Tetragonal Cs2PbF2Br4 from first principles

This crystal was built from Cs2PbF2Cl4 (I4/mmm; itself a constructed crystal) by replacing Cl by Br.

Structure relaxed by HSE06 in the program VASP. Relaxed separately: r2SCAN (VASP).

Computing times, on virtual CPUs of a shared Intel Xeon server
Method | k-points | One run
HSE06 (VASP) | 2×2×2 | not given
r2SCAN (VASP) | 5×5×5 | not given
SCAN (GPAW) | 5×5×5 | 12 min on 2 CPUs
Hartree-Fock (VASP) | 3×3×3 | not given
One run is the wall time to compute the 9-atom cell from scratch, at fixed geometry with those k-points, plus any analysis of its bands, orbitals and charges, which differs between methods. Semilocal runs correct the energies, forces and stresses of HSE06 (VASP) for a coarse k-mesh, and a single run's time leaves them out.

A machine-learned potential finds that this structure, once disturbed, distorts and gains at least 26 meV per atom. Spin-orbit coupling is left out of the properties listed below, though the crystal holds Pb. The formation energy's elemental references include the Br2 molecule. The HSE06 k-mesh is coarse, which can put its gap about 0.05 eV off.

Property | Method and value
Band gap (eV) | HSE06 gives 2.30, r2SCAN gives 1.31
Formation energy (eV/atom) | HSE06 gives −1.648, r2SCAN gives −1.799
Volume per atom (Å³) | HSE06 gives 35.63, r2SCAN gives 34.19
Harmonic-mean electron mass (m_e) | HSE06 gives 0.603, r2SCAN gives 0.558

In HSE06 the gap is direct; the valence edge is mainly Br p; the conduction edge is mainly Pb s and Br p. Hartree-Fock typically makes a semiconductor's gap 5.9 eV too wide. Hartree-Fock in the program VASP disagrees on the band gap, giving 8.38 eV. Local-orbital PBEsol+D3 in the program SIESTA disagrees on the band gap, giving 0.44 eV. TASK in the program GPAW has no result, as it didn't converge within the allowed steps.

At 0 K, the machine-learned potential PET-MAD-S 1.6 finds it unstable, with imaginary vibration at the zone centre (down to 38i cm⁻¹).

The crystal is tetragonal (I4/mmm). Its primitive cell in fractional coordinates:
a, b, c = 7.685, 7.685, 7.685 Å; α, β, γ = 120.06°, 120.06°, 89.9°
F 0.1929 0.1929 0
F 0.8071 0.8071 0
Br 0.2464 0.2464 0.4928
Br 0.7536 0.7536 0.5072
Br 0.2464 0.7536 0
Br 0.7536 0.2464 0
Cs 0.75 0.25 0.5
Cs 0.25 0.75 0.5
Pb 0 0 0